Relaxed surfaces of Zn10Hf4Sr3 (P-6m2)

Miller indices refer to the conventional cell with roughly a = 4.3 Å, c = 23.9 Å. A slab's termination, or an adsorbate's site, needn't be the most stable one. Unless it was free, the lattice is the bulk crystal's, which may come from another functional.

A (0001) slab (4 Hf, 3 Sr and 10 Zn atoms, net moment 0.3 μB), relaxed in r2SCAN+rVV10 with the first 11 atoms held:
17
Lattice="4.3025 0 0 -2.1512 3.7261 0 0 0 35.5491" pbc="T T F"
Zn 2.151 1.242 12.875
Zn 0 2.484 12.879
Hf 0 0 14.418
Zn 2.151 1.242 15.956
Zn 0 2.484 15.956
Hf 0 0 17.494
Zn 2.151 1.242 19.036
Zn 0 2.484 19.033
Hf 0 0 20.628
Zn 2.151 1.242 21.941
Zn 0 2.484 21.931
Sr 0 0 7.712
Zn 2.151 1.242 9.967
Zn 0 2.484 9.966
Hf 0 0 11.289
Sr 0 0 24.218
Sr 2.151 1.242 27.883

A (11-22) slab (20 Hf, 15 Sr and 50 Zn atoms, net moment 3.3 μB), relaxed in r2SCAN+rVV10 with the first 31 atoms held:
85
Lattice="7.4521 0 0 0 24.1726 0 0 0 26.8065" pbc="T T F"
Hf 3.726 0.365 11.56
Zn 1.242 1.883 11.835
Zn 6.21 1.879 11.834
Sr 0 14.517 11.934
Hf 3.726 3.449 12.118
Zn 6.21 4.731 12.35
Zn 2.484 16.762 12.34
Zn 4.968 16.751 12.338
Zn 1.242 4.741 12.352
Hf 0 18.043 12.572
Sr 3.726 6.975 12.756
Zn 2.484 19.613 12.856
Zn 4.968 19.61 12.855
Hf 0 21.127 13.129
Sr 1.242 10.555 13.403
Zn 2.484 22.641 13.403
Zn 4.968 22.641 13.403
Hf 0 24.155 13.677
Zn 2.484 1.496 13.951
Zn 4.968 1.5 13.952
Sr 3.726 14.134 14.051
Hf 0 3.066 14.235
Zn 2.484 4.348 14.467
Zn 4.968 4.358 14.469
Zn 1.242 16.368 14.455
Zn 6.21 16.379 14.457
Hf 3.726 17.661 14.689
Sr 0 6.592 14.873
Zn 1.242 19.227 14.972
Zn 6.21 19.23 14.972
Hf 3.726 20.744 15.246
Sr 0.063 15.882 7.364
Zn 4.995 17.95 7.985
Zn 2.492 17.978 7.978
Hf 0.008 19.095 8.47
Zn 2.446 20.601 8.558
Zn 5.009 20.578 8.56
Hf 7.451 21.965 9.045
Zn 2.454 23.468 9.139
Zn 4.99 23.457 9.137
Sr 1.148 11.585 9.177
Hf 7.443 0.713 9.544
Zn 2.442 2.158 9.605
Zn 4.999 2.186 9.614
Sr 3.756 15.117 9.582
Zn 2.481 4.843 10.045
Hf 0.001 3.636 10.054
Zn 4.991 4.883 10.071
Zn 6.221 17.25 10.18
Zn 1.259 17.254 10.184
Sr 0.062 7.153 10.297
Hf 3.738 18.545 10.449
Zn 1.257 20.051 10.794
Zn 6.2 20.065 10.796
Hf 3.725 21.568 10.979
Sr 4.925 10.932 11.245
Zn 1.253 23.049 11.349
Zn 6.197 23.04 11.347
Zn 1.253 22.233 15.458
Zn 6.197 22.242 15.459
Sr 4.925 10.177 15.562
Hf 3.725 23.714 15.827
Zn 6.2 1.044 16.011
Zn 1.257 1.058 16.012
Hf 3.738 2.564 16.358
Sr 0.062 13.956 16.509
Zn 1.259 3.856 16.623
Zn 6.221 3.86 16.626
Zn 4.991 16.226 16.735
Zn 2.481 16.266 16.762
Hf 0.001 17.473 16.753
Sr 3.756 5.992 17.224
Zn 4.999 18.923 17.192
Zn 2.442 18.951 17.202
Hf 7.443 20.396 17.263
Sr 1.148 9.525 17.629
Zn 2.454 21.814 17.668
Zn 4.99 21.825 17.67
Hf 7.451 23.317 17.761
Zn 2.446 0.509 18.249
Zn 5.009 0.532 18.247
Hf 0.008 2.014 18.336
Zn 2.492 3.132 18.828
Zn 4.995 3.159 18.822
Sr 0.063 5.227 19.442

A (11-20) slab (20 Hf, 15 Sr and 50 Zn atoms, net moment 2.8 μB), relaxed in r2SCAN+rVV10:
85
Lattice="7.4521 0 0 0 23.7866 0 0 0 24.005" pbc="T T F"
Sr 0.034 7.852 7.345
Sr 0.034 15.935 7.345
Zn 2.494 5.61 7.518
Zn 5.009 5.617 7.522
Zn 2.494 18.177 7.518
Zn 5.009 18.169 7.522
Zn 2.477 0 7.619
Zn 5.019 0 7.618
Zn 2.465 2.904 7.587
Zn 5.031 2.909 7.587
Zn 2.465 20.883 7.587
Zn 5.031 20.878 7.587
Sr 4.631 11.893 7.691
Hf 0.022 1.466 7.81
Hf 0.024 4.391 7.789
Hf 0.024 19.395 7.789
Hf 0.022 22.321 7.81
Sr 3.738 8.093 9.641
Sr 3.738 15.694 9.641
Hf 3.749 1.496 9.782
Hf 3.747 4.546 9.808
Zn 1.265 5.874 9.814
Zn 6.23 5.863 9.816
Sr 0.873 11.893 9.784
Zn 1.265 17.913 9.814
Zn 6.23 17.924 9.816
Hf 3.747 19.241 9.808
Hf 3.749 22.291 9.782
Zn 1.282 0 9.903
Zn 6.214 0 9.902
Zn 1.279 2.994 9.893
Zn 6.217 2.995 9.892
Zn 1.279 20.793 9.893
Zn 6.217 20.792 9.892
Zn 2.532 0 12.002
Zn 4.962 0 12.002
Hf 0.02 1.513 12.002
Zn 2.522 3.022 12.002
Zn 4.974 3.028 12.002
Hf 0.025 4.588 12.002
Zn 2.515 5.927 12.002
Zn 4.983 5.938 12.002
Sr 0.019 8.179 12.002
Sr 4.584 11.893 12.002
Sr 0.019 15.608 12.002
Zn 4.983 17.849 12.002
Zn 2.515 17.859 12.002
Hf 0.025 19.199 12.002
Zn 2.522 20.765 12.002
Zn 4.974 20.759 12.002
Hf 0.02 22.274 12.002
Zn 1.282 0 14.102
Zn 6.214 0 14.103
Zn 1.279 2.994 14.112
Zn 6.217 2.995 14.113
Zn 1.279 20.793 14.112
Zn 6.217 20.792 14.113
Hf 3.749 1.496 14.223
Hf 3.747 4.546 14.197
Zn 1.265 5.874 14.191
Zn 6.23 5.863 14.189
Sr 0.873 11.893 14.221
Zn 1.265 17.913 14.191
Zn 6.23 17.924 14.189
Hf 3.747 19.241 14.197
Hf 3.749 22.291 14.223
Sr 3.738 8.093 14.364
Sr 3.738 15.694 14.364
Hf 0.022 1.466 16.195
Hf 0.024 4.391 16.216
Hf 0.024 19.395 16.216
Hf 0.022 22.321 16.195
Sr 4.631 11.893 16.313
Zn 2.477 0 16.386
Zn 5.019 0 16.387
Zn 2.465 2.904 16.418
Zn 5.031 2.909 16.418
Zn 2.465 20.883 16.418
Zn 5.031 20.878 16.418
Zn 2.494 5.61 16.487
Zn 5.009 5.617 16.483
Zn 2.494 18.177 16.487
Zn 5.009 18.169 16.483
Sr 0.034 7.852 16.66
Sr 0.034 15.935 16.66

A (11-23) slab (20 Hf, 15 Sr and 50 Zn atoms, net moment 2.5 μB), relaxed in r2SCAN+rVV10 with the first 38 atoms held:
85
Lattice="7.4521 0 0 3.7261 24.6466 0 0 0 28.0283" pbc="T T F"
Sr 7.452 13.862 11.852
Zn 6.21 22.393 11.938
Zn 8.694 22.393 11.938
Sr 3.726 6.278 12.024
Hf 3.726 23.878 12.341
Zn 2.484 16.064 12.45
Zn 4.968 16.053 12.447
Zn 2.484 0.717 12.744
Zn 4.968 0.72 12.745
Hf 7.452 17.321 12.791
Sr 8.694 9.788 12.976
Hf 7.452 2.256 13.161
Zn 4.968 18.857 13.208
Zn 9.936 18.86 13.208
Zn 2.484 3.513 13.502
Zn 4.968 3.523 13.505
Hf 7.452 20.346 13.611
Sr 3.726 13.299 13.929
Zn 4.968 21.83 14.014
Zn 9.936 21.83 14.014
Sr 7.452 5.715 14.1
Hf 7.452 23.315 14.417
Zn 6.21 15.5 14.526
Zn 8.694 15.49 14.523
Zn 1.242 0.157 14.821
Zn 6.21 0.153 14.82
Hf 3.726 16.758 14.867
Sr 4.968 9.225 15.052
Hf 3.726 1.693 15.238
Zn 6.21 18.297 15.285
Zn 8.694 18.294 15.284
Zn 6.21 2.95 15.579
Zn 1.242 2.96 15.581
Hf 3.726 19.782 15.688
Sr 7.452 12.736 16.005
Zn 6.21 21.267 16.09
Zn 8.694 21.267 16.09
Sr 3.726 5.151 16.176
Sr 7.444 15.808 7.293
Zn 4.974 17.669 8.201
Zn 9.928 17.661 8.201
Hf 7.452 18.726 8.814
Zn 5.005 20.212 9.002
Zn 9.9 20.21 9
Sr 3.739 14.752 9.562
Hf 7.453 21.543 9.557
Zn 4.991 23.032 9.815
Zn 9.911 23.037 9.815
Zn 6.209 16.741 10.337
Zn 8.697 16.729 10.332
Hf 7.45 24.421 10.353
Zn 1.281 1.235 10.572
Zn 6.17 1.23 10.571
Hf 3.726 18.006 10.729
Sr 4.862 10.475 10.951
Hf 3.728 2.661 11.132
Zn 6.196 19.507 11.194
Zn 8.708 19.502 11.194
Zn 1.254 3.897 11.27
Zn 6.199 3.904 11.269
Hf 3.725 20.975 11.498
Hf 3.732 22.687 16.528
Zn 2.47 15.111 16.762
Zn 4.981 15.111 16.759
Zn 6.202 24.169 16.842
Zn 8.709 24.167 16.841
Hf 7.451 16.354 16.895
Sr 8.618 8.559 17.058
Hf 7.459 1.008 17.306
Zn 5.007 17.779 17.457
Zn 9.896 17.782 17.458
Zn 2.493 2.275 17.686
Zn 4.986 2.275 17.684
Hf 7.452 19.245 17.676
Zn 4.99 20.625 18.214
Zn 9.911 20.64 18.216
Sr 7.506 4.361 18.461
Hf 7.446 22.128 18.468
Zn 5.006 23.492 19.031
Zn 9.899 23.456 19.022
Sr 4.877 7.807 19.117
Hf 3.738 0.305 19.237
Zn 1.279 1.421 19.82
Zn 6.229 1.369 19.817
Sr 3.81 3.429 20.591

A (10-11) slab (12 Hf, 9 Sr and 30 Zn atoms, net moment 0.5 μB), relaxed in r2SCAN+rVV10 with the first 21 atoms held:
51
Lattice="4.3025 0 0 2.1512 24.0767 0 0 0 27.0674" pbc="T T F"
Zn 2.151 16.626 11.381
Zn 2.151 1.695 11.557
Zn 2.151 19.495 11.831
Zn 2.151 4.557 12.005
Sr 4.302 14.19 12.257
Zn 2.151 22.539 12.307
Zn 4.302 1.506 12.784
Hf 4.302 17.731 12.811
Zn 4.302 4.376 13.234
Hf 4.302 20.827 13.296
Zn 2.151 16.252 13.837
Hf 4.302 23.866 13.773
Sr 4.302 10.212 14.148
Hf 2.151 2.886 14.258
Zn 2.151 19.114 14.285
Sr 2.151 6.426 14.812
Zn 2.151 22.155 14.762
Zn 4.302 16.049 15.062
Zn 4.302 1.118 15.238
Zn 4.302 18.919 15.512
Zn 4.302 3.981 15.686
Zn 4.302 17.714 7.578
Zn 4.302 20.313 8.11
Sr 2.151 15.148 8.433
Zn 4.302 23.153 8.584
Zn 2.151 1.931 9
Hf 2.151 18.545 9.095
Zn 2.151 4.566 9.349
Hf 2.151 21.476 9.594
Hf 4.302 0.349 10.053
Zn 4.302 16.967 10.127
Hf 4.302 3.306 10.519
Sr 2.151 10.845 10.459
Zn 4.302 19.75 10.645
Sr 4.302 6.852 10.857
Zn 4.302 22.727 11.121
Zn 4.302 21.962 15.947
Sr 2.151 13.754 16.247
Zn 2.151 0.869 16.425
Hf 2.151 17.307 16.551
Zn 2.151 3.659 16.944
Hf 2.151 20.266 17.014
Hf 2.151 23.216 17.475
Sr 2.151 9.499 17.715
Zn 4.302 16.051 17.722
Hf 4.302 2.074 17.967
Zn 4.302 18.685 18.069
Zn 4.302 21.541 18.484
Sr 4.302 5.496 18.673
Zn 2.151 0.302 18.955
Zn 2.151 2.896 19.487

A (11-21) slab (20 Hf, 15 Sr and 50 Zn atoms, net moment 3.8 μB), relaxed in r2SCAN+rVV10 with the first 29 atoms held:
85
Lattice="7.4521 0 0 3.7261 23.8837 0 0 0 25.7849" pbc="T T F"
Hf 3.726 0.951 11.052
Zn 1.242 2.487 11.191
Zn 6.21 2.483 11.191
Hf 3.726 4.072 11.335
Zn 1.242 5.38 11.453
Zn 6.21 5.369 11.452
Sr 3.726 7.641 11.657
Sr 8.694 11.264 11.985
Sr 3.726 14.886 12.313
Zn 8.694 17.148 12.517
Zn 6.21 17.158 12.518
Hf 3.726 18.456 12.635
Zn 6.21 20.044 12.779
Zn 8.694 20.041 12.779
Hf 3.726 21.577 12.918
Zn 6.21 23.109 13.056
Zn 8.694 23.109 13.056
Hf 7.452 0.757 13.195
Zn 2.484 2.29 13.333
Zn 4.968 2.293 13.334
Hf 7.452 3.878 13.477
Zn 2.484 5.175 13.594
Zn 4.968 5.186 13.595
Sr 7.452 7.447 13.8
Sr 4.968 11.07 14.128
Sr 7.452 14.693 14.455
Zn 4.968 16.954 14.66
Zn 9.936 16.964 14.661
Hf 7.452 18.262 14.778
Sr 3.759 15.749 7.668
Sr 8.788 11.818 7.843
Zn 8.718 17.944 8.081
Zn 6.211 17.967 8.079
Zn 6.17 20.641 8.406
Zn 8.736 20.623 8.41
Hf 3.732 19.127 8.458
Zn 6.179 23.55 8.729
Zn 8.719 23.544 8.727
Hf 3.725 22.043 8.766
Zn 2.445 2.56 8.948
Hf 7.446 1.112 9.017
Zn 5 2.582 8.955
Zn 2.478 5.265 9.143
Zn 4.993 5.306 9.161
Sr 7.499 7.59 9.19
Hf 7.451 4.066 9.261
Sr 5.011 11.527 9.843
Sr 7.487 15.27 9.938
Zn 4.98 17.44 10.327
Zn 9.941 17.457 10.33
Hf 7.458 18.769 10.474
Zn 4.983 20.302 10.685
Zn 9.925 20.307 10.685
Hf 7.452 21.825 10.726
Zn 4.979 23.326 10.97
Zn 9.923 23.319 10.969
Zn 4.982 19.873 14.871
Zn 9.92 19.875 14.87
Hf 7.452 21.376 15.104
Zn 4.98 22.888 15.137
Zn 9.92 22.891 15.137
Hf 3.725 0.507 15.374
Zn 1.257 2.034 15.423
Zn 6.198 2.025 15.423
Hf 3.735 3.566 15.638
Zn 1.256 4.877 15.785
Zn 6.217 4.886 15.788
Sr 3.734 7.054 16.204
Sr 8.595 10.793 16.311
Hf 3.727 18.278 16.816
Sr 3.784 14.769 16.898
Zn 8.724 17.012 16.947
Zn 6.204 17.057 16.967
Zn 8.729 19.729 17.144
Hf 3.717 21.215 17.079
Zn 6.164 19.758 17.152
Hf 7.446 0.285 17.336
Zn 6.174 22.679 17.388
Zn 8.717 22.686 17.389
Hf 7.457 3.195 17.65
Zn 2.441 1.682 17.703
Zn 5.006 1.712 17.698
Zn 4.995 4.386 18.037
Zn 2.488 4.347 18.05
Sr 7.514 6.487 18.482

A (10-13) slab (16 Hf, 12 Sr and 40 Zn atoms, net moment 1 μB), relaxed in r2SCAN+rVV10 with the first 44 atoms held:
68
Lattice="4.3025 0 0 2.1512 26.2822 0 0 0 33.1209" pbc="T T F"
Hf 2.151 21.335 12.024
Zn 2.151 16.099 12.308
Zn 4.302 19.415 12.494
Hf 4.302 14.13 12.755
Zn 4.302 25.889 12.791
Zn 2.151 12.423 13.325
Hf 2.151 24.172 13.357
Zn 2.151 18.887 13.618
Zn 4.302 22.2 13.803
Hf 4.302 16.966 14.088
Zn 4.302 11.885 14.445
Sr 2.151 9.302 14.603
Zn 2.151 15.045 14.557
Sr 4.302 1.133 14.881
Zn 2.151 21.675 14.928
Zn 4.302 24.822 15.035
Sr 2.151 4.953 15.304
Hf 4.302 19.751 15.396
Zn 4.302 14.514 15.68
Zn 2.151 17.83 15.866
Hf 2.151 12.545 16.127
Zn 2.151 24.304 16.164
Zn 4.302 10.838 16.697
Hf 4.302 22.587 16.729
Zn 4.302 17.302 16.99
Zn 2.151 20.615 17.175
Hf 2.151 15.382 17.46
Zn 2.151 10.3 17.817
Zn 4.302 13.46 17.93
Sr 4.302 7.717 17.975
Zn 4.302 20.09 18.3
Sr 4.302 25.83 18.253
Zn 2.151 23.238 18.407
Sr 4.302 3.368 18.676
Hf 2.151 18.166 18.769
Zn 2.151 12.929 19.052
Zn 4.302 16.245 19.238
Hf 4.302 10.961 19.499
Zn 4.302 22.719 19.536
Zn 2.151 9.253 20.069
Hf 2.151 21.002 20.101
Zn 2.151 15.717 20.362
Zn 4.302 19.03 20.547
Hf 4.302 13.797 20.832
Sr 2.151 13.107 7.691
Zn 4.302 15.7 7.696
Zn 4.302 17.99 8.964
Hf 2.151 16.035 9.397
Zn 4.302 14.244 9.929
Zn 4.302 20.574 10.218
Hf 2.151 18.683 10.699
Zn 2.151 13.598 11.017
Sr 4.302 11.067 11.084
Zn 4.302 16.735 11.244
Zn 4.302 23.284 11.552
Zn 2.151 11.863 21.31
Zn 2.151 18.405 21.616
Zn 4.302 21.534 21.834
Sr 2.151 24.09 21.763
Sr 2.151 1.637 22.119
Hf 4.302 16.451 22.164
Zn 2.151 14.558 22.634
Zn 2.151 20.899 22.927
Hf 4.302 19.118 23.454
Zn 2.151 17.166 23.888
Zn 2.151 19.468 25.146
Sr 4.302 22.155 25.189
Sr 2.151 26.004 25.372

A (11-22) slab (20 Hf, 15 Sr and 50 Zn atoms, net moment 1.6 μB), relaxed in r2SCAN+rVV10 with the first 31 atoms held:
85
Lattice="7.4521 0 0 0 24.1726 0 0 0 25.9983" pbc="T T F"
Hf 0 24.155 11.156
Zn 2.484 1.496 11.43
Zn 4.968 1.5 11.431
Sr 3.726 14.134 11.53
Hf 0 3.066 11.714
Zn 2.484 4.348 11.946
Zn 4.968 4.358 11.948
Zn 1.242 16.368 11.934
Zn 6.21 16.379 11.936
Hf 3.726 17.661 12.168
Sr 0 6.592 12.352
Zn 1.242 19.227 12.451
Zn 6.21 19.23 12.451
Hf 3.726 20.744 12.725
Sr 4.968 10.172 12.999
Zn 1.242 22.258 12.999
Zn 6.21 22.258 12.999
Hf 3.726 23.772 13.273
Zn 1.242 1.117 13.547
Zn 6.21 1.114 13.547
Sr 0 13.751 13.647
Hf 3.726 2.683 13.831
Zn 1.242 3.975 14.064
Zn 6.21 3.965 14.063
Zn 2.484 15.996 14.053
Zn 4.968 15.985 14.051
Hf 0 17.278 14.284
Sr 3.726 6.209 14.469
Zn 2.484 18.847 14.568
Zn 4.968 18.844 14.568
Hf 0 20.362 14.842
Zn 1.247 17.726 7.68
Zn 6.204 17.712 7.68
Sr 7.43 6.871 7.98
Hf 3.728 18.788 8.073
Zn 1.29 20.297 8.121
Zn 6.168 20.291 8.123
Hf 3.73 21.629 8.646
Zn 1.27 23.1 8.719
Zn 6.182 23.114 8.722
Sr 4.98 10.827 8.804
Hf 3.723 0.368 9.142
Zn 6.175 1.848 9.233
Zn 1.269 1.863 9.236
Sr 0.014 14.775 9.18
Hf 3.722 3.313 9.659
Zn 1.27 4.607 9.696
Zn 6.185 4.57 9.678
Zn 2.498 16.876 9.757
Zn 4.954 16.871 9.757
Sr 3.744 6.841 10.066
Hf 7.45 18.149 10.088
Zn 2.463 19.701 10.378
Zn 4.989 19.697 10.379
Hf 0 21.198 10.559
Sr 1.211 10.486 10.818
Zn 2.471 22.679 10.943
Zn 4.982 22.678 10.943
Zn 2.471 21.838 15.056
Zn 4.982 21.838 15.056
Sr 1.211 9.858 15.18
Hf 0 23.318 15.44
Zn 2.463 0.643 15.62
Zn 4.989 0.646 15.62
Hf 7.45 2.194 15.91
Sr 3.744 13.503 15.932
Zn 2.498 3.467 16.241
Zn 4.954 3.473 16.241
Zn 1.27 15.736 16.303
Zn 6.185 15.774 16.32
Hf 3.722 17.031 16.339
Sr 0.014 5.568 16.819
Zn 1.269 18.481 16.762
Zn 6.175 18.496 16.765
Hf 3.723 19.975 16.856
Sr 4.98 9.516 17.194
Zn 1.27 21.416 17.28
Zn 6.182 21.402 17.277
Hf 3.73 22.887 17.353
Zn 1.29 0.046 17.877
Zn 6.168 0.053 17.876
Hf 3.728 1.556 17.926
Sr 7.43 13.473 18.018
Zn 1.247 2.617 18.319
Zn 6.204 2.632 18.318

A (10-12) slab (12 Hf, 9 Sr and 30 Zn atoms, net moment 0.7 μB), relaxed in r2SCAN+rVV10 with the first 26 atoms held:
51
Lattice="4.3025 0 0 0 24.9266 0 0 0 28.4574" pbc="T T F"
Sr 0 12.593 11.762
Zn 0 21.213 11.86
Hf 2.151 1.117 12.071
Zn 2.151 17.902 12.124
Hf 0 16.012 12.834
Zn 0 24.15 12.78
Sr 0 8.379 13.045
Zn 2.151 20.842 13.045
Sr 2.151 4.536 13.143
Zn 0 1.988 13.646
Zn 2.151 14.398 13.629
Hf 0 19.003 13.77
Zn 2.151 23.782 13.966
Zn 2.151 17.163 14.496
Hf 0 21.939 14.69
Zn 2.151 1.627 14.834
Zn 0 14.017 14.811
Sr 2.151 11.479 15.318
Zn 2.151 20.099 15.416
Hf 0 0.003 15.627
Zn 0 16.788 15.68
Zn 2.151 23.036 16.335
Hf 2.151 14.898 16.389
Sr 2.151 7.265 16.601
Zn 0 19.728 16.601
Sr 0 3.422 16.698
Zn 0 16.893 7.606
Sr 2.151 14.309 8.005
Zn 0 19.344 8.557
Hf 2.151 17.445 9.247
Zn 0 22.082 9.458
Zn 0 15.717 10.027
Hf 2.151 20.251 10.189
Zn 0 24.88 10.349
Zn 0 18.385 10.988
Zn 0 2.516 11.063
Hf 2.151 23.108 11.109
Zn 2.151 15.224 11.185
Zn 2.151 0.79 17.272
Zn 0 13.491 17.393
Hf 2.151 17.831 17.355
Zn 0 22.566 17.475
Zn 0 16.06 18.108
Hf 2.151 20.695 18.272
Zn 0 0.31 18.429
Zn 0 18.865 19.001
Hf 2.151 23.518 19.201
Zn 0 21.624 19.897
Sr 0 5.728 20.089
Sr 2.151 1.845 20.455
Zn 0 24.086 20.832

A (10-10) slab (12 Hf, 9 Sr and 30 Zn atoms, net moment 0.2 μB), relaxed in r2SCAN+rVV10 with the first 17 atoms held:
51
Lattice="4.3025 0 0 0 23.7866 0 0 0 25.3362" pbc="T T F"
Zn 2.151 0 11.426
Zn 2.151 3.081 11.426
Zn 2.151 5.985 11.426
Sr 2.151 11.893 11.426
Zn 2.151 17.801 11.426
Zn 2.151 20.706 11.426
Hf 0 1.538 12.668
Hf 0 4.672 12.668
Sr 0 8.256 12.668
Sr 0 15.531 12.668
Hf 0 19.115 12.668
Hf 0 22.248 12.668
Zn 2.151 0 13.91
Zn 2.151 3.077 13.91
Zn 2.151 5.975 13.91
Zn 2.151 17.812 13.91
Zn 2.151 20.709 13.91
Zn 0 5.511 7.511
Zn 0 18.275 7.511
Zn 0 2.869 7.629
Zn 0 20.917 7.629
Zn 0 0 7.653
Sr 0 11.893 7.864
Sr 2.151 7.989 8.71
Sr 2.151 15.798 8.71
Hf 2.151 1.489 8.915
Hf 2.151 4.463 8.885
Hf 2.151 19.324 8.885
Hf 2.151 22.298 8.915
Zn 0 5.864 10.14
Zn 0 17.922 10.14
Zn 0 0 10.227
Zn 0 3.034 10.218
Zn 0 20.752 10.218
Zn 0 0 15.109
Zn 0 3.031 15.119
Zn 0 20.755 15.119
Zn 0 5.859 15.202
Sr 0 11.893 15.161
Zn 0 17.928 15.202
Hf 2.151 1.486 16.422
Hf 2.151 22.3 16.422
Hf 2.151 4.459 16.457
Hf 2.151 19.327 16.457
Sr 2.151 7.936 16.643
Sr 2.151 15.851 16.643
Zn 0 0 17.686
Zn 0 2.86 17.709
Zn 0 20.927 17.709
Zn 0 5.494 17.841
Zn 0 18.293 17.841
